Relaxed structures: Fm-3m NaBr(110) on F-43m TiNiSn(110)

1 cell of NaBr(110) on 1 of TiNiSn(110), with [1-10] along [1-10]; the film is strained by +0.1% and +0.1% in the plane and +0.1% along its normal. The learned potential PET-MAD placed the film on the substrate, for up to three pairs of terminations. DFT then relaxed up to 6 Å on each side of the interface, with the rest of the substrate held and the rest of the film rigid, and the same atoms of each slab alone.

The interface (9 Br, 9 Na, 11 Ni, 11 Sn and 11 Ti atoms), relaxed in r2SCAN+rVV10:
51
Lattice="4.1671 0 0 0 5.8931 0 0 0 53.76" pbc="T T F"
Sn 0.001 2.871 6.931
Ni 2.085 4.353 7.207
Ti 0.001 5.792 7.219
Ti 2.086 2.945 9.123
Sn 2.084 0.012 9.194
Ni 0 1.463 9.155
Sn 0 2.948 11.231
Ni 2.084 4.418 11.249
Ti 0.001 0.003 11.252
Sn 2.084 0 13.315
Ni 0 1.473 13.315
Ti 2.084 2.947 13.315
Ti 0 0 15.399
Sn 0 2.947 15.399
Ni 2.084 4.42 15.399
Sn 2.084 0 17.482
Ni 0 1.473 17.482
Ti 2.084 2.947 17.482
Ti 0 0 19.566
Sn 0 2.947 19.566
Ni 2.084 4.42 19.566
Sn 2.084 0 21.649
Ni 0 1.473 21.649
Ti 2.084 2.947 21.649
Sn 0 2.936 23.741
Ni 2.084 4.422 23.726
Ti 0 5.88 23.716
Sn 2.084 0.04 25.768
Ni 0 1.45 25.815
Ti 2.084 2.993 25.849
Ni 2.084 4.438 27.778
Ti 0 5.88 27.83
Sn 0 2.866 27.95
Br 2.086 5.643 30.015
Na 2.084 2.626 30.243
Na 0.003 5.61 32.205
Br 0.002 2.67 32.307
Br 2.086 5.618 34.296
Na 2.086 2.671 34.353
Br 0.002 2.67 36.418
Na 0.002 5.617 36.418
Na 2.086 2.67 38.502
Br 2.086 5.617 38.502
Br 0.002 2.67 40.585
Na 0.002 5.617 40.585
Na 2.083 2.669 42.637
Br 2.087 5.615 42.688
Br 0.001 2.669 44.72
Na 0.01 5.617 44.848
Na 2.082 2.67 46.65
Br 2.093 5.615 46.879

The strained slab of Fm-3m NaBr(110) alone (9 Br and 9 Na atoms), relaxed in r2SCAN+rVV10:
18
Lattice="4.1671 0 0 0 5.8931 0 0 0 30.24" pbc="T T F"
Br 2.087 5.6 6.743
Na 2.083 2.645 6.965
Na 0.003 5.603 8.766
Br 0.001 2.656 8.899
Br 2.088 5.606 10.94
Na 2.086 2.66 10.982
Br 0.004 2.664 13.037
Na 0.004 5.61 13.037
Na 2.087 2.664 15.121
Br 2.087 5.61 15.121
Br 0.004 2.664 17.204
Na 0.004 5.61 17.204
Na 2.084 2.663 19.256
Br 2.088 5.609 19.307
Br 0.003 2.663 21.338
Na 0.011 5.611 21.467
Na 2.083 2.664 23.269
Br 2.094 5.608 23.497
